Relaxed structures: BaMg2P2O8

Biaxial strain was applied to BaMg2P2O8 in the (0001) plane. Positive strain is tensile. Indices refer to the conventional cell of the ordered crystal (P-3). The atoms and the rest of the lattice relaxed, so that the only stress is the imposed one.

BaMg2P2O8 (P-3), relaxed in HSE06 (VASP):
{"group": "P-3", "cell": {"a": 5.333, "c": 8.082}, "sites": [["Ba", "1a", 0, 0, 0], ["Mg", "2d", "1/3", "2/3", 0.3102], ["O", "2d", "1/3", "2/3", 0.5434], ["O", "6g", 0.0353, 0.4363, 0.7966], ["P", "2d", "1/3", "2/3", 0.7295]]}

BaMg2P2O8 (P-3), relaxed in PBEsol (VASP):
{"group": "P-3", "cell": {"a": 5.322, "c": 8.068}, "sites": [["Ba", "1a", 0, 0, 0], ["Mg", "2d", "1/3", "2/3", 0.3094], ["O", "2d", "1/3", "2/3", 0.5435], ["O", "6g", 0.0334, 0.431, 0.7997], ["P", "2d", "1/3", "2/3", 0.7316]]}

BaMg2P2O8 (P-3), -1% biaxial strain in the (0001) plane, relaxed in HSE06 (VASP):
{"group": "P-3", "cell": {"a": 5.28, "c": 8.167}, "sites": [["Ba", "1a", 0, 0, 0], ["Mg", "2d", "1/3", "2/3", 0.3137], ["O", "2d", "1/3", "2/3", 0.5446], ["O", "6g", 0.034, 0.4315, 0.7951], ["P", "2d", "1/3", "2/3", 0.7288]]}

BaMg2P2O8 (P-3), -1% biaxial strain in the (0001) plane, relaxed in PBEsol (VASP):
{"group": "P-3", "cell": {"a": 5.269, "c": 8.154}, "sites": [["Ba", "1a", 0, 0, 0], ["Mg", "2d", "1/3", "2/3", 0.3132], ["O", "2d", "1/3", "2/3", 0.5448], ["O", "6g", 0.0319, 0.4265, 0.7982], ["P", "2d", "1/3", "2/3", 0.7311]]}

BaMg2P2O8 (P-3), -1% biaxial strain in the (0001) plane, relaxed in r2SCAN (VASP):
{"group": "P-3", "cell": {"a": 5.282, "c": 8.126}, "sites": [["Ba", "1a", 0, 0, 0], ["Mg", "2d", "1/3", "2/3", 0.3128], ["O", "2d", "1/3", "2/3", 0.5443], ["O", "6g", 0.0325, 0.4337, 0.7969], ["P", "2d", "1/3", "2/3", 0.73]]}

BaMg2P2O8 (P-3), -2% biaxial strain in the (0001) plane, relaxed in HSE06 (VASP):
{"group": "P-3", "cell": {"a": 5.226, "c": 8.248}, "sites": [["Ba", "1a", 0, 0, 0], ["Mg", "2d", "1/3", "2/3", 0.3171], ["O", "2d", "1/3", "2/3", 0.5457], ["O", "6g", 0.0327, 0.4266, 0.7937], ["P", "2d", "1/3", "2/3", 0.7282]]}

BaMg2P2O8 (P-3), -2% biaxial strain in the (0001) plane, relaxed in PBEsol (VASP):
{"group": "P-3", "cell": {"a": 5.216, "c": 8.244}, "sites": [["Ba", "1a", 0, 0, 0], ["Mg", "2d", "1/3", "2/3", 0.3168], ["O", "2d", "1/3", "2/3", 0.546], ["O", "6g", 0.0305, 0.4216, 0.7965], ["P", "2d", "1/3", "2/3", 0.7304]]}

BaMg2P2O8 (P-3), -2% biaxial strain in the (0001) plane, relaxed in r2SCAN (VASP):
{"group": "P-3", "cell": {"a": 5.228, "c": 8.218}, "sites": [["Ba", "1a", 0, 0, 0], ["Mg", "2d", "1/3", "2/3", 0.3166], ["O", "2d", "1/3", "2/3", 0.5456], ["O", "6g", 0.0311, 0.4286, 0.7952], ["P", "2d", "1/3", "2/3", 0.7294]]}

BaMg2P2O8 (P-3), -3% biaxial strain in the (0001) plane, relaxed in HSE06 (VASP):
{"group": "P-3", "cell": {"a": 5.173, "c": 8.333}, "sites": [["Ba", "1a", 0, 0, 0], ["Mg", "2d", "1/3", "2/3", 0.3205], ["O", "2d", "1/3", "2/3", 0.5469], ["O", "6g", 0.0313, 0.4215, 0.7922], ["P", "2d", "1/3", "2/3", 0.7276]]}

BaMg2P2O8 (P-3), -3% biaxial strain in the (0001) plane, relaxed in PBEsol (VASP):
{"group": "P-3", "cell": {"a": 5.163, "c": 8.335}, "sites": [["Ba", "1a", 0, 0, 0], ["Mg", "2d", "1/3", "2/3", 0.3204], ["O", "2d", "1/3", "2/3", 0.5472], ["O", "6g", 0.0291, 0.4165, 0.7948], ["P", "2d", "1/3", "2/3", 0.7297]]}

BaMg2P2O8 (P-3), -3% biaxial strain in the (0001) plane, relaxed in r2SCAN (VASP):
{"group": "P-3", "cell": {"a": 5.175, "c": 8.309}, "sites": [["Ba", "1a", 0, 0, 0], ["Mg", "2d", "1/3", "2/3", 0.3201], ["O", "2d", "1/3", "2/3", 0.5466], ["O", "6g", 0.0299, 0.4231, 0.7934], ["P", "2d", "1/3", "2/3", 0.7284]]}

BaMg2P2O8 (P-3), -3% biaxial strain in the (0001) plane, other dimensions held, relaxed in HSE06 (VASP):
{"group": "P-3", "cell": {"a": 5.173, "c": 8.083}, "sites": [["Ba", "1a", 0, 0, 0], ["Mg", "2d", "1/3", "2/3", 0.3152], ["O", "2d", "1/3", "2/3", 0.546], ["O", "6g", 0.0307, 0.4251, 0.7981], ["P", "2d", "1/3", "2/3", 0.7317]]}

BaMg2P2O8 (P-3), -3% biaxial strain in the (0001) plane, other dimensions held, relaxed in PBEsol (VASP):
{"group": "P-3", "cell": {"a": 5.163, "c": 8.068}, "sites": [["Ba", "1a", 0, 0, 0], ["Mg", "2d", "1/3", "2/3", 0.315], ["O", "2d", "1/3", "2/3", 0.5465], ["O", "6g", 0.0281, 0.4212, 0.8015], ["P", "2d", "1/3", "2/3", 0.7343]]}

BaMg2P2O8 (P-3), -3% biaxial strain in the (0001) plane, other dimensions held, relaxed in r2SCAN (VASP):
{"group": "P-3", "cell": {"a": 5.175, "c": 8.039}, "sites": [["Ba", "1a", 0, 0, 0], ["Mg", "2d", "1/3", "2/3", 0.3147], ["O", "2d", "1/3", "2/3", 0.5461], ["O", "6g", 0.0288, 0.4282, 0.8003], ["P", "2d", "1/3", "2/3", 0.7334]]}
